Relaxed crystal structures

NaCa3Al5SiO13 (P1), relaxed in r2SCAN:
{"group": "P1", "cell": {"a": 7.574, "b": 7.615, "c": 7.597, "alpha": 109.95, "beta": 109.47, "gamma": 109.48}, "sites": [["Na", "1a", 0.3023, 0.3079, 0.3123], ["Ca", "1a", 0.0111, 0.0068, 0.7013], ["Ca", "1a", -0.009, 0.6926, -0.0093], ["Ca", "1a", 0.6863, -0.0071, -0.0198], ["Si", "1a", 0.5019, 0.258, 0.748], ["Al", "1a", 0.5, 0.7483, 0.2543], ["Al", "1a", 0.265, 0.517, 0.7539], ["Al", "1a", 0.7371, 0.4905, 0.25], ["Al", "1a", 0.2442, 0.7536, 0.4905], ["Al", "1a", 0.7562, 0.2479, 0.5031], ["O", "1a", 0.9729, 0.9737, 0.9704], ["O", "1a", 0.5362, 0.5394, 0.2685], ["O", "1a", 0.5684, 0.2919, 0.5758], ["O", "1a", 0.3088, 0.5873, 0.5724], ["O", "1a", 0.2905, 0.2844, 0.7169], ["O", "1a", 0.2684, 0.7351, 0.2664], ["O", "1a", 0.7225, 0.2643, 0.271], ["O", "1a", 0.7134, 0.4334, -0.0094], ["O", "1a", 0.466, 0.7383, 0.0106], ["O", "1a", 0.7302, 0, 0.4671], ["O", "1a", 0.4359, 0.0199, 0.7217], ["O", "1a", -0.0089, 0.7249, 0.4411], ["O", "1a", 0.0114, 0.451, 0.7309]]}
